Relaxed point defects in NdSb3Se6 (P21/m)

Each is one defect in a periodic cell, named by the atoms that it adds and removes. Nearby atoms may have rearranged, and its site needn't be the most stable one. Unless it was free, the lattice is the bulk crystal's, which may come from another functional.

One Se vacancy (Nd6Sb18Se35, charge +2), relaxed in r2SCAN+rVV10:
59
Lattice="12.0259 0 0.2899 0 12.045 0 -3.0856 0 11.6801" pbc="T T T"
Nd 2.143 1.003 0.412
Nd 2.154 5.019 0.42
Nd 2.154 9.032 0.425
Se 4.421 3.01 0.735
Se 4.428 7.017 0.737
Se 4.425 11.029 0.734
Se 11.241 0.996 1.622
Se 11.239 5.02 1.588
Se 11.241 9.02 1.592
Sb 6.602 1.003 1.968
Sb 6.649 5.008 1.983
Sb 6.646 9.037 1.977
Se 8.276 11.058 2.648
Se 1.92 3.009 2.714
Se 8.281 2.986 2.65
Se 1.936 7.021 2.715
Se 8.295 7.021 2.659
Se 1.917 11.039 2.713
Sb -0.562 3.037 3.497
Sb -0.563 10.982 3.506
Sb -0.527 7.008 3.574
Sb 2.668 1 5.113
Sb 2.769 5 5.089
Sb 2.774 9.043 5.087
Se 6.031 9.049 5.146
Se 6.02 5.003 5.159
Se 0.066 0.99 5.378
Se 0.087 5.006 5.398
Se 0.091 9.018 5.397
Se 8.957 2.99 6.569
Se 8.941 7.032 6.556
Se 8.971 11.071 6.563
Se 3.023 7.022 6.85
Sb 6.199 7.029 6.812
Se 2.991 3.004 6.859
Se 3.007 11.034 6.858
Sb 6.4 3.193 7.071
Sb 6.413 10.861 7.051
Sb 9.606 5.069 8.401
Sb 9.599 9.001 8.41
Sb 9.535 1.011 8.536
Se 7.006 4.93 9.087
Se 6.999 9.126 9.082
Se 0.595 1.007 9.31
Se 7.019 0.996 9.289
Se 0.577 5.047 9.32
Se 0.577 9.009 9.323
Sb 2.232 3.021 9.948
Sb 2.233 11.035 9.942
Sb 2.263 7.028 9.964
Se -2.343 3.04 10.349
Se -2.516 7.029 10.27
Se -2.339 11.013 10.351
Se 4.442 1.005 11.224
Se 4.497 5.003 11.214
Se 4.493 9.047 11.21
Nd 6.771 2.977 11.592
Nd 6.684 7.019 11.643
Nd 6.766 11.059 11.594

One Se vacancy (Nd6Sb18Se35), relaxed in r2SCAN+rVV10:
59
Lattice="12.0259 0 0.2899 0 12.045 0 -3.0856 0 11.6801" pbc="T T T"
Nd 2.141 1.004 0.405
Nd 2.151 5.021 0.406
Nd 2.158 9.036 0.409
Se 4.438 3 0.747
Se 4.442 11.045 0.744
Se 4.439 7.018 0.75
Se 11.24 0.999 1.611
Se 11.257 5.019 1.622
Se 11.259 9.021 1.623
Sb 6.633 1.005 2.018
Sb 6.649 5.027 2.04
Sb 6.641 9.024 2.036
Se 8.322 7.026 2.649
Se 8.301 11.044 2.648
Se 1.933 3.007 2.718
Se 8.308 3.006 2.651
Se 1.964 7.025 2.733
Se 1.931 11.042 2.719
Sb -0.551 3.039 3.514
Sb -0.554 10.988 3.519
Sb -0.504 7.018 3.595
Sb 2.721 1.007 5.074
Se 5.99 4.947 5.138
Sb 2.83 5.006 5.069
Sb 2.838 9.042 5.069
Se 5.988 9.104 5.132
Se 0.1 0.989 5.374
Se 0.112 5.001 5.402
Se 0.114 9.038 5.404
Se 8.886 2.974 6.569
Se 8.889 7.03 6.56
Se 8.894 11.074 6.567
Sb 6.23 2.779 6.799
Se 3.018 2.985 6.844
Se 3.014 7.022 6.832
Se 3.036 11.064 6.845
Sb 6.233 11.285 6.784
Sb 6.206 7.028 6.859
Sb 9.514 1.004 8.439
Sb 9.44 5.026 8.428
Sb 9.443 9.036 8.432
Se 6.99 0.992 9.21
Se 6.958 5.013 9.222
Se 6.962 9.023 9.23
Se 0.616 1.007 9.328
Se 0.615 5.029 9.326
Se 0.617 9.024 9.329
Sb 2.268 3.028 9.972
Sb 2.296 7.025 9.991
Sb 2.267 11.027 9.965
Se -2.336 3.016 10.356
Se -2.323 7.028 10.361
Se -2.337 11.036 10.363
Se 4.486 5.022 11.247
Se 4.482 9.038 11.245
Se 4.48 1.007 11.27
Nd 6.766 7.019 11.547
Nd 6.782 3.016 11.563
Nd 6.776 11.02 11.565

One Se vacancy (Nd6Sb18Se35, charge -2), loosely relaxed in r2SCAN+rVV10:
59
Lattice="12.0259 0 0.2899 0 12.045 0 -3.0856 0 11.6801" pbc="T T T"
Nd 2.118 1.009 0.415
Nd 2.132 5.029 0.416
Nd 2.145 9.035 0.452
Se 4.461 3.005 0.757
Se 4.457 7.018 0.781
Se 4.456 11.061 0.781
Se 11.268 5.024 1.648
Se 11.25 1.003 1.671
Se 11.272 8.996 1.705
Sb 6.626 1.049 2.009
Sb 6.658 5.071 2.056
Sb 6.675 9.049 2.064
Se 8.327 3.032 2.644
Se 8.365 7.049 2.635
Se 8.303 11.08 2.694
Se 1.958 2.973 2.795
Se 1.991 6.956 2.824
Se 1.923 11.039 2.763
Sb -0.511 6.939 3.642
Sb -0.577 11.064 3.612
Sb -0.544 2.987 3.773
Sb 2.876 0.931 4.912
Se 5.818 5.393 4.948
Sb 3.014 5.052 5.015
Sb 2.771 9.048 5.12
Se 5.884 9.266 5.191
Sb 5.772 1.742 5.391
Se 0.052 9.017 5.437
Se -0.038 0.978 5.485
Se 0.147 4.963 5.506
Se 8.772 3.057 6.571
Se 8.816 7.067 6.559
Se 8.685 11.147 6.584
Se 3.717 2.756 6.735
Se 2.946 7.008 6.847
Sb 6.111 7.148 6.824
Se 2.874 11.036 6.841
Sb 5.978 11.303 7.001
Sb 9.424 1.135 8.265
Sb 9.384 4.972 8.323
Sb 9.424 9.095 8.45
Se 7.01 1.045 9.324
Se 6.962 5.015 9.26
Se 6.997 9.056 9.327
Se 0.651 1.02 9.36
Se 0.668 5.013 9.36
Se 0.65 9.034 9.38
Sb 2.341 3.007 10.011
Sb 2.326 7.02 10.023
Sb 2.303 11.047 10.003
Se -2.266 3.037 10.387
Se -2.239 7.075 10.382
Se -2.25 11.01 10.418
Se 4.512 1.018 11.257
Se 4.515 5.04 11.251
Se 4.523 9.061 11.292
Nd 6.832 3.032 11.556
Nd 6.847 7.005 11.55
Nd 6.857 11.055 11.597

One Se vacancy (Nd6Sb18Se35, charge -1, atomic moments summing to 0.5 μB), loosely relaxed in r2SCAN+rVV10:
59
Lattice="12.0259 0 0.2899 0 12.045 0 -3.0856 0 11.6801" pbc="T T T"
Nd 2.125 1.007 0.395
Nd 2.149 5.017 0.401
Nd 2.163 9.025 0.426
Se 4.459 2.999 0.749
Se 4.455 7.016 0.763
Se 4.448 11.057 0.775
Se 11.248 0.994 1.661
Se 11.276 5.028 1.655
Se 11.282 9 1.702
Sb 6.619 1.051 2.06
Sb 6.639 5.077 2.078
Sb 6.658 9.05 2.068
Se 8.317 3.036 2.663
Se 8.349 7.052 2.651
Se 1.914 11.02 2.729
Se 8.294 11.077 2.708
Se 1.964 2.992 2.753
Se 1.995 6.959 2.8
Sb -0.577 10.994 3.528
Sb -0.516 3.041 3.655
Sb -0.492 6.939 3.666
Sb 2.793 0.909 4.928
Sb 3.029 5.06 5.015
Se 5.848 5.352 4.994
Sb 2.795 9.04 5.091
Se 5.914 9.274 5.173
Se 0.154 1.022 5.422
Se 0.08 9.021 5.427
Se 0.148 4.954 5.478
Sb 6 1.99 5.576
Se 8.679 2.948 6.565
Se 8.822 7.047 6.578
Se 8.748 11.138 6.614
Se 3.674 2.767 6.715
Se 2.964 7.019 6.835
Sb 6.116 7.179 6.826
Se 2.929 11.049 6.826
Sb 6.06 11.338 6.981
Sb 9.305 4.971 8.344
Sb 9.403 1.088 8.364
Sb 9.424 9.066 8.483
Se 0.651 1.02 9.342
Se 0.655 5.014 9.334
Se 6.893 5.018 9.266
Se 6.981 9.049 9.332
Se 6.984 1.02 9.361
Se 0.646 9.033 9.361
Sb 2.332 3.015 10.004
Sb 2.319 7.014 10.006
Sb 2.293 11.049 10.003
Se -2.305 3.034 10.396
Se -2.285 7.04 10.356
Se -2.278 11.009 10.404
Se 4.485 1.021 11.298
Se 4.485 5.035 11.269
Se 4.501 9.055 11.291
Nd 6.799 3.034 11.574
Nd 6.792 7.003 11.557
Nd 6.815 11.042 11.608

One Se vacancy (Nd6Sb18Se35, charge +1, atomic moments summing to 0.5 μB), relaxed in r2SCAN+rVV10:
59
Lattice="12.0259 0 0.2899 0 12.045 0 -3.0856 0 11.6801" pbc="T T T"
Nd 2.15 0.998 0.41
Nd 2.144 5.028 0.395
Nd 2.15 9.044 0.414
Se 4.426 3.014 0.745
Se 4.425 7.02 0.744
Se 4.447 11.028 0.746
Se 11.249 0.997 1.63
Se 11.246 5.011 1.605
Se 11.239 9.034 1.614
Sb 6.638 5.019 2.006
Sb 6.659 9.024 2.003
Sb 6.621 1.011 2.069
Se 8.316 7.01 2.647
Se 1.941 3.023 2.706
Se 8.295 3.011 2.677
Se 1.937 7.021 2.711
Se 1.946 11.03 2.717
Se 8.284 11.048 2.701
Sb -0.528 3.008 3.535
Sb -0.53 10.996 3.519
Sb -0.521 7.004 3.593
Sb 2.782 0.999 5.081
Sb 2.793 5.003 5.059
Se 6 4.958 5.096
Sb 2.818 9.028 5.083
Se 6.03 8.945 5.159
Se 0.17 0.989 5.37
Se 0.108 5.004 5.408
Se 0.121 9.015 5.407
Se 9.014 11.074 6.537
Sb 6.257 2.836 6.635
Se 8.926 3.001 6.571
Se 8.894 7.01 6.575
Se 3.06 2.994 6.838
Se 3.016 7.002 6.845
Se 3.059 11.041 6.844
Sb 6.185 6.898 6.898
Sb 6.432 10.853 6.946
Sb 9.438 5.011 8.419
Sb 9.569 8.998 8.428
Sb 9.458 1.038 8.518
Se 6.968 9.144 9.061
Se 6.933 1.004 9.245
Se 6.948 4.999 9.22
Se 0.593 1.003 9.323
Se 0.592 5.023 9.319
Se 0.606 9.035 9.324
Sb 2.256 3.011 9.973
Sb 2.258 7.014 9.973
Sb 2.262 11.052 9.967
Se -2.426 7.095 10.314
Se -2.367 3.014 10.373
Se -2.36 11.03 10.358
Se 4.466 5.008 11.229
Se 4.513 9.038 11.235
Se 4.422 1.005 11.315
Nd 6.747 2.996 11.574
Nd 6.734 6.985 11.597
Nd 6.76 11.06 11.599

One Se vacancy (Nd6Sb18Se35, charge +2), relaxed in HSE06:
59
Lattice="12.0259 0 0.2899 0 12.045 0 -3.0856 0 11.6801" pbc="T T T"
Nd 2.141 1.004 0.405
Nd 2.149 5.014 0.405
Nd 2.148 9.039 0.409
Se 4.412 3.013 0.728
Se 4.406 7.018 0.723
Se 4.414 11.025 0.728
Se 11.255 0.995 1.6
Se 11.25 5.013 1.56
Se 11.249 9.025 1.56
Sb 6.655 1.005 1.944
Sb 6.685 5.012 1.965
Sb 6.682 9.036 1.962
Se 8.291 2.993 2.633
Se 8.305 7.022 2.647
Se 8.288 11.054 2.63
Se 1.926 3.02 2.658
Se 1.925 7.023 2.651
Se 1.921 11.028 2.656
Sb -0.52 3.026 3.447
Sb -0.498 7.008 3.521
Sb -0.524 10.987 3.454
Sb 2.663 0.999 5.09
Sb 2.759 5.003 5.077
Sb 2.764 9.042 5.075
Se 6.056 5.028 5.208
Se 6.067 9.021 5.197
Se 0.086 0.99 5.294
Se 0.112 5.015 5.316
Se 0.117 9.012 5.315
Se 8.959 2.997 6.637
Se 8.904 7.031 6.641
Se 8.973 11.066 6.63
Se 2.961 3.001 6.804
Se 2.999 7.022 6.801
Sb 6.203 7.027 6.847
Se 2.972 11.036 6.804
Sb 6.437 3.249 7.101
Sb 6.45 10.808 7.078
Sb 9.562 5.078 8.464
Sb 9.559 8.998 8.471
Sb 9.493 1.013 8.602
Se 7.006 4.915 9.125
Se 6.999 9.144 9.115
Se 0.576 1.003 9.34
Se 7.008 0.997 9.324
Se 0.567 5.035 9.345
Se 0.569 9.017 9.347
Sb 2.196 3.009 9.974
Sb 2.213 7.024 9.979
Sb 2.197 11.04 9.972
Se -2.552 7.03 10.285
Se -2.366 3.034 10.369
Se -2.364 11.02 10.37
Se 4.452 1.005 11.225
Se 4.51 5.005 11.226
Se 4.51 9.044 11.224
Nd 6.768 2.968 11.601
Nd 6.763 11.068 11.602
Nd 6.679 7.016 11.669

One Se vacancy (Nd6Sb18Se35, charge +1, atomic moments summing to 0.5 μB), relaxed in HSE06:
59
Lattice="12.0259 0 0.2899 0 12.045 0 -3.0856 0 11.6801" pbc="T T T"
Nd 2.143 1 0.405
Nd 2.141 5.024 0.392
Nd 2.15 9.049 0.414
Se 4.405 3.016 0.729
Se 4.41 7.019 0.729
Se 4.425 11.033 0.73
Se 11.256 0.995 1.608
Se 11.258 5.012 1.577
Se 11.254 9.035 1.59
Sb 6.669 1.012 1.984
Sb 6.677 5.019 1.983
Sb 6.701 9.028 1.979
Se 8.307 3.005 2.628
Se 8.32 7.012 2.632
Se 8.299 11.054 2.649
Se 1.93 3.022 2.653
Se 1.938 7.019 2.658
Se 1.933 11.035 2.668
Sb -0.518 10.986 3.448
Sb -0.508 3.012 3.472
Sb -0.487 7.005 3.52
Sb 2.77 5.005 5.046
Sb 2.71 0.995 5.067
Se 6.036 4.989 5.139
Sb 2.792 9.026 5.075
Se 6.069 8.923 5.236
Se 0.131 0.995 5.298
Se 0.13 5.008 5.321
Se 0.14 9.013 5.313
Se 8.987 11.054 6.62
Sb 6.272 2.917 6.682
Se 8.907 3.028 6.668
Se 8.88 7.002 6.674
Se 3.013 2.999 6.781
Se 2.993 7.002 6.794
Se 3.005 11.038 6.787
Sb 6.215 6.892 6.917
Sb 6.465 10.765 7.039
Sb 9.417 5.016 8.493
Sb 9.565 8.981 8.516
Sb 9.436 1.045 8.575
Se 7.003 9.131 9.112
Se 0.584 1.007 9.344
Se 6.965 0.997 9.306
Se 0.574 5.029 9.342
Se 6.965 5.006 9.3
Se 0.592 9.028 9.352
Sb 2.21 3.021 9.986
Sb 2.217 7.01 9.986
Sb 2.213 11.052 9.98
Se -2.369 3.004 10.399
Se -2.442 7.111 10.355
Se -2.355 11.029 10.375
Se 4.482 5.006 11.239
Se 4.535 9.042 11.241
Se 4.455 1.003 11.26
Nd 6.761 2.993 11.572
Nd 6.734 6.976 11.616
Nd 6.778 11.065 11.598

One Se vacancy (Nd6Sb18Se35), relaxed in HSE06:
59
Lattice="12.0259 0 0.2899 0 12.045 0 -3.0856 0 11.6801" pbc="T T T"
Nd 2.137 1.005 0.393
Nd 2.145 5.019 0.395
Nd 2.151 9.04 0.396
Se 4.426 3.002 0.735
Se 4.425 7.019 0.741
Se 4.428 11.043 0.732
Se 11.251 0.998 1.589
Se 11.267 5.014 1.598
Se 11.271 9.027 1.597
Sb 6.684 1.008 1.987
Sb 6.69 5.027 2.019
Sb 6.684 9.029 2.016
Se 8.321 3.008 2.632
Se 8.335 7.028 2.625
Se 8.315 11.047 2.631
Se 1.938 3.009 2.664
Se 1.957 7.026 2.672
Se 1.933 11.041 2.662
Sb -0.511 3.035 3.451
Sb -0.469 7.017 3.535
Sb -0.516 10.989 3.458
Sb 2.704 1.005 5.055
Sb 2.817 5.006 5.054
Sb 2.825 9.042 5.056
Se 6.015 4.947 5.195
Se 6.014 9.103 5.192
Se 0.116 0.992 5.29
Se 0.14 5.005 5.314
Se 0.143 9.034 5.317
Se 8.866 2.982 6.647
Se 8.861 7.029 6.646
Se 8.869 11.067 6.645
Sb 6.253 2.812 6.835
Se 2.991 2.986 6.786
Se 2.982 7.021 6.78
Se 3.006 11.061 6.787
Sb 6.252 11.245 6.826
Sb 6.216 7.025 6.879
Sb 9.464 1.005 8.493
Sb 9.409 5.029 8.494
Sb 9.411 9.035 8.494
Se 6.985 0.993 9.255
Se 6.96 5.014 9.278
Se 6.963 9.022 9.283
Se 0.601 1.006 9.352
Se 0.606 5.022 9.353
Se 0.608 9.029 9.354
Sb 2.232 3.017 9.993
Sb 2.25 7.023 10.008
Sb 2.231 11.034 9.988
Se -2.355 3.013 10.376
Se -2.335 7.03 10.386
Se -2.356 11.041 10.382
Se 4.493 1.008 11.267
Se 4.499 5.024 11.261
Se 4.495 9.038 11.26
Nd 6.782 3.014 11.571
Nd 6.772 7.019 11.559
Nd 6.776 11.022 11.573

One Se vacancy (Nd6Sb18Se35, charge -1, atomic moments summing to 0.5 μB), relaxed in HSE06:
59
Lattice="12.0259 0 0.2899 0 12.045 0 -3.0856 0 11.6801" pbc="T T T"
Nd 2.118 1.012 0.387
Nd 2.131 5.013 0.394
Nd 2.168 9.028 0.442
Se 4.442 3.003 0.728
Se 4.443 7.005 0.744
Se 4.434 11.055 0.756
Se 11.264 0.949 1.621
Se 11.284 5.05 1.611
Se 11.297 9.042 1.686
Sb 6.675 1.054 2.022
Sb 6.69 5.043 1.989
Sb 6.695 9.025 2.047
Se 8.339 3.029 2.641
Se 8.352 7.024 2.626
Se 1.984 3.004 2.682
Se 1.912 11.022 2.691
Se 8.3 11.067 2.678
Se 2.011 6.929 2.778
Sb -0.584 10.94 3.363
Sb -0.425 3.054 3.659
Sb -0.441 6.875 3.668
Sb 2.758 0.891 4.937
Sb 3.192 5.126 5.035
Se 5.815 5.505 4.974
Sb 2.741 9.042 5.053
Se 0.093 8.994 5.332
Se 5.932 9.305 5.255
Se 0.192 1.084 5.383
Se 0.114 4.963 5.426
Sb 5.947 1.821 5.554
Se 8.694 2.983 6.646
Se 3.738 2.708 6.681
Se 8.753 7.047 6.65
Se 8.672 11.172 6.699
Se 2.906 7.042 6.795
Se 2.85 11.033 6.77
Sb 6.104 7.246 6.885
Sb 6.041 11.317 7.056
Sb 9.272 4.966 8.349
Sb 9.371 1.116 8.384
Sb 9.424 9.063 8.607
Se 6.913 5.027 9.335
Se 0.628 1.003 9.365
Se 7.004 1.039 9.409
Se 0.627 5.012 9.357
Se 0.633 9.033 9.382
Se 6.989 9.051 9.387
Sb 2.272 2.998 10.01
Sb 2.262 7.011 10.014
Sb 2.26 11.05 10.025
Se -2.299 3.035 10.411
Se -2.305 7.099 10.402
Se -2.274 10.984 10.42
Se 4.502 1.026 11.295
Se 4.513 5.023 11.252
Se 4.509 9.047 11.307
Nd 6.835 3.034 11.593
Nd 6.795 7.004 11.576
Nd 6.823 11.051 11.601

One Se vacancy (Nd6Sb18Se35, charge -2), relaxed in HSE06:
59
Lattice="12.0259 0 0.2899 0 12.045 0 -3.0856 0 11.6801" pbc="T T T"
Nd 2.118 1.018 0.421
Nd 2.129 5.017 0.405
Nd 2.119 9.046 0.462
Se 4.452 3.014 0.733
Se 4.44 7.025 0.769
Se 4.435 11.063 0.777
Se 11.271 0.972 1.632
Se 11.295 5.053 1.605
Se 11.288 8.983 1.67
Sb 6.709 1.061 1.975
Sb 6.714 5.051 1.972
Sb 6.72 9.045 2.029
Se 8.367 3.042 2.609
Se 8.371 7.036 2.606
Se 1.984 2.979 2.728
Se 1.926 11.048 2.742
Se 8.324 11.082 2.669
Se 2.01 6.913 2.83
Sb -0.556 11.109 3.542
Sb -0.483 6.896 3.6
Sb -0.465 2.994 3.722
Se 5.745 5.568 4.891
Sb 2.912 0.909 5.006
Sb 3.092 5.15 5.018
Sb 2.686 9.068 5.105
Sb 5.763 1.514 5.335
Se 5.896 9.284 5.27
Se -0.139 0.981 5.398
Se 0.103 4.959 5.425
Se 0.048 9.007 5.357
Se 8.695 3.056 6.62
Se 8.748 7.062 6.629
Se 3.89 2.684 6.72
Se 8.638 11.153 6.685
Se 2.871 7.036 6.815
Se 2.801 11.013 6.832
Sb 6.095 7.197 6.866
Sb 6 11.24 7.069
Sb 9.375 1.158 8.288
Sb 9.326 4.956 8.323
Sb 9.436 9.08 8.565
Se 6.967 5.04 9.326
Se 0.628 1.016 9.391
Se 7.035 1.036 9.394
Se 0.642 5.019 9.38
Se 0.636 9.046 9.416
Se 7.017 9.053 9.374
Sb 2.284 3.008 10.011
Sb 2.269 7.025 10.043
Sb 2.263 11.058 10.041
Se -2.262 3.039 10.402
Se -2.23 7.095 10.38
Se -2.242 10.999 10.415
Se 4.535 5.043 11.233
Se 4.545 1.019 11.259
Se 4.534 9.061 11.296
Nd 6.863 3.041 11.567
Nd 6.871 7.017 11.57
Nd 6.885 11.038 11.614

One interstitial Nd atom (Nd7Sb18Se36, charge +3), loosely relaxed in r2SCAN+rVV10:
61
Lattice="12.0259 0 0.2899 0 12.045 0 -3.0856 0 11.6801" pbc="T T T"
Nd 2.183 0.989 0.407
Nd 2.281 5.022 0.358
Nd 2.19 9.049 0.395
Se 4.489 2.994 0.697
Se 4.492 7.039 0.691
Se 4.493 11.035 0.84
Se 11.281 0.989 1.539
Se 11.345 5.014 1.533
Se 11.291 9.037 1.531
Sb 6.692 1.01 2.011
Sb 6.643 5.02 2.011
Sb 6.692 9.028 2.013
Se 8.348 3.044 2.613
Se 8.352 6.993 2.61
Se 8.348 11.041 2.615
Se 1.972 3.006 2.713
Se 1.976 7.04 2.707
Se 1.932 11.039 2.7
Sb -0.557 3.127 3.385
Sb -0.554 6.926 3.374
Sb -0.603 11.039 3.351
Sb 2.701 5.016 5.024
Sb 2.694 1.002 5.053
Se 5.853 0.997 5.097
Se 5.876 5.019 5.085
Sb 2.687 9.035 5.055
Se 5.856 9.055 5.101
Se -0.016 1.017 5.3
Se -0.011 5.019 5.313
Se -0.012 9.001 5.315
Se 8.766 3.059 6.503
Se 8.766 6.988 6.493
Se 8.878 11.052 6.474
Se 2.892 3.013 6.81
Se 2.903 7.013 6.811
Sb 6.031 3.02 6.861
Sb 6.024 7.021 6.857
Se 2.77 11.041 6.893
Sb 6.243 11.046 6.855
Nd -0.319 11.056 7.522
Sb 9.375 1.272 8.402
Sb 9.413 5.035 8.36
Sb 9.361 8.796 8.376
Se 6.958 1.01 9.214
Se 6.951 5.02 9.222
Se 6.947 9.028 9.204
Se 0.672 5.021 9.294
Se 0.728 9.028 9.444
Se 0.726 1.016 9.451
Sb 2.409 6.937 9.946
Sb 2.407 3.099 9.954
Se -2.163 11.046 10.212
Sb 2.471 11.037 10.151
Se -2.343 3.022 10.309
Se -2.331 7.03 10.295
Se 4.506 1.001 11.211
Se 4.458 5.023 11.212
Se 4.508 9.047 11.214
Nd 6.745 2.996 11.519
Nd 6.752 7.031 11.514
Nd 6.836 11.038 11.501

One interstitial Nd atom (Nd7Sb18Se36, charge +1), loosely relaxed in r2SCAN+rVV10:
61
Lattice="12.0259 0 0.2899 0 12.045 0 -3.0856 0 11.6801" pbc="T T T"
Nd 2.182 5.008 0.289
Nd 2.074 0.97 0.382
Nd 2.108 9.061 0.387
Se 4.442 2.961 0.577
Se 4.436 7.029 0.667
Se 4.462 11.052 0.726
Se 11.147 1.012 1.517
Se 11.265 4.996 1.495
Se 11.139 9.034 1.525
Sb 6.611 5.008 1.917
Sb 6.558 1.073 1.961
Sb 6.603 8.957 1.953
Se 8.313 3.047 2.506
Se 8.307 6.969 2.517
Se 8.26 11.04 2.503
Se 1.922 3.035 2.626
Se 1.908 7.04 2.648
Se 1.858 11.031 2.687
Sb -0.598 3.26 3.293
Sb -0.548 7.025 3.53
Nd 11.038 11.039 3.713
Sb 2.804 0.965 4.855
Sb 2.714 9.055 4.919
Se 5.958 1.019 5.037
Sb 2.807 5.015 5.024
Se 5.944 5.005 4.989
Se 5.87 8.995 4.976
Se 0.086 1.106 5.306
Se 0.048 5.033 5.295
Se 0.002 8.988 5.382
Se 8.891 3.001 6.449
Se 8.816 10.985 6.431
Se 8.86 6.991 6.472
Se 3.008 2.979 6.723
Sb 6.146 7.005 6.737
Se 3.04 11.071 6.696
Sb 6.205 2.984 6.823
Se 2.969 7.029 6.756
Sb 6.096 11.043 6.811
Sb -0.031 11.407 7.282
Sb 9.422 0.856 8.291
Sb 9.472 4.921 8.32
Sb 9.433 8.925 8.337
Se 6.736 0.93 9.061
Se 6.994 4.995 9.144
Se 6.944 9.012 9.131
Se 0.645 5.028 9.238
Se 0.72 0.963 9.382
Se 0.663 9.071 9.366
Sb 2.423 3.131 9.847
Sb 2.299 7.023 9.881
Sb 2.481 11.004 10.059
Se -2.316 2.979 10.258
Se -2.338 7.037 10.299
Se -2.374 11.051 10.281
Se 4.457 5.011 11.113
Se 4.427 1.016 11.199
Se 4.464 9.003 11.163
Nd 6.763 2.966 11.384
Nd 6.749 7.022 11.428
Nd 6.718 11.042 11.408

One interstitial Nd atom (Nd7Sb18Se36, charge +2, atomic moments summing to 0.5 μB), loosely relaxed in r2SCAN+rVV10:
61
Lattice="12.0259 0 0.2899 0 12.045 0 -3.0856 0 11.6801" pbc="T T T"
Nd 2.217 5.007 0.277
Nd 2.075 0.959 0.389
Nd 2.101 9.061 0.397
Se 4.439 2.949 0.562
Se 4.444 7.044 0.637
Se 4.456 11.048 0.755
Se 11.152 1.011 1.528
Se 11.298 5.007 1.504
Se 11.143 9.019 1.534
Sb 6.6 1.079 1.933
Sb 6.604 5.009 1.914
Sb 6.602 8.956 1.939
Se 8.319 3.059 2.517
Se 8.303 6.964 2.514
Se 8.26 11.042 2.502
Se 1.943 3.03 2.638
Se 1.921 7.036 2.66
Se 1.848 11.032 2.707
Sb -0.581 3.238 3.29
Sb -0.555 6.991 3.482
Nd 11.021 11.04 3.725
Sb 2.74 0.992 4.867
Sb 2.673 9.035 4.902
Se 5.898 1.006 4.995
Sb 2.79 5.022 5.023
Se 5.943 5.01 5.01
Se 5.865 9.004 4.978
Se 0.041 5.027 5.283
Se 0.028 1.089 5.351
Se -0.013 8.962 5.376
Se 8.844 11.011 6.439
Se 8.845 2.989 6.464
Se 8.841 7.008 6.475
Se 2.98 2.989 6.724
Sb 6.16 11.019 6.739
Se 2.961 11.059 6.734
Sb 6.141 2.997 6.796
Se 2.964 7.031 6.752
Sb 6.13 7.011 6.776
Sb 0.093 11.271 7.276
Sb 9.417 0.976 8.329
Sb 9.446 4.966 8.307
Sb 9.441 8.934 8.363
Se 6.89 0.959 9.101
Se 6.97 4.998 9.132
Se 6.946 9.026 9.123
Se 0.646 5.03 9.221
Se 0.705 0.946 9.349
Se 0.677 9.086 9.366
Sb 2.407 3.121 9.834
Sb 2.321 7.01 9.854
Sb 2.485 11.012 10.103
Se -2.319 2.982 10.259
Se -2.347 7.028 10.293
Se -2.351 11.04 10.292
Se 4.446 5.006 11.117
Se 4.466 1.016 11.156
Se 4.465 9.017 11.155
Nd 6.768 2.98 11.41
Nd 6.74 7.027 11.426
Nd 6.75 11.034 11.42

One interstitial Nd atom (Nd7Sb18Se36, charge +3), relaxed in HSE06:
61
Lattice="12.0259 0 0.2899 0 12.045 0 -3.0856 0 11.6801" pbc="T T T"
Nd 2.183 0.976 0.39
Nd 2.285 5.023 0.354
Nd 2.191 9.062 0.378
Se 4.473 2.991 0.68
Se 4.476 7.041 0.675
Se 4.489 11.036 0.836
Se 11.295 0.989 1.519
Se 11.359 5.013 1.515
Se 11.304 9.035 1.507
Sb 6.728 1.011 1.99
Sb 6.68 5.021 1.987
Sb 6.729 9.032 1.992
Se 8.358 3.046 2.581
Se 8.361 6.993 2.577
Se 8.359 11.043 2.585
Se 1.97 2.993 2.665
Se 1.974 7.05 2.659
Se 1.926 11.039 2.654
Sb -0.52 3.12 3.341
Sb -0.518 6.93 3.329
Sb -0.575 11.035 3.301
Sb 2.698 5.016 5.008
Sb 2.661 1.001 5.064
Se 5.921 5.02 5.143
Sb 2.656 9.037 5.065
Se 5.878 1 5.15
Se 0.026 5.02 5.236
Se 5.88 9.05 5.153
Se -0.005 0.98 5.264
Se -0.002 9.036 5.28
Se 8.885 11.046 6.532
Se 8.745 3.066 6.59
Se 8.741 6.982 6.584
Se 2.872 3.022 6.763
Se 2.881 7.007 6.763
Sb 6.041 3.014 6.876
Sb 6.03 7.026 6.873
Se 2.709 11.041 6.871
Sb 6.274 11.045 6.866
Nd -0.351 11.061 7.506
Sb 9.379 5.038 8.425
Sb 9.365 8.791 8.435
Sb 9.38 1.283 8.459
Se 6.982 1.003 9.261
Se 0.663 5.019 9.303
Se 6.951 5.02 9.279
Se 6.971 9.033 9.254
Se 0.71 0.984 9.433
Se 0.711 9.062 9.42
Sb 2.352 3.083 9.965
Sb 2.35 6.952 9.957
Se -2.15 11.045 10.215
Sb 2.43 11.036 10.169
Se -2.356 3.015 10.332
Se -2.347 7.035 10.318
Se 4.511 0.993 11.216
Se 4.445 5.024 11.207
Se 4.511 9.054 11.219
Nd 6.74 2.99 11.522
Nd 6.745 7.034 11.519
Nd 6.848 11.037 11.511
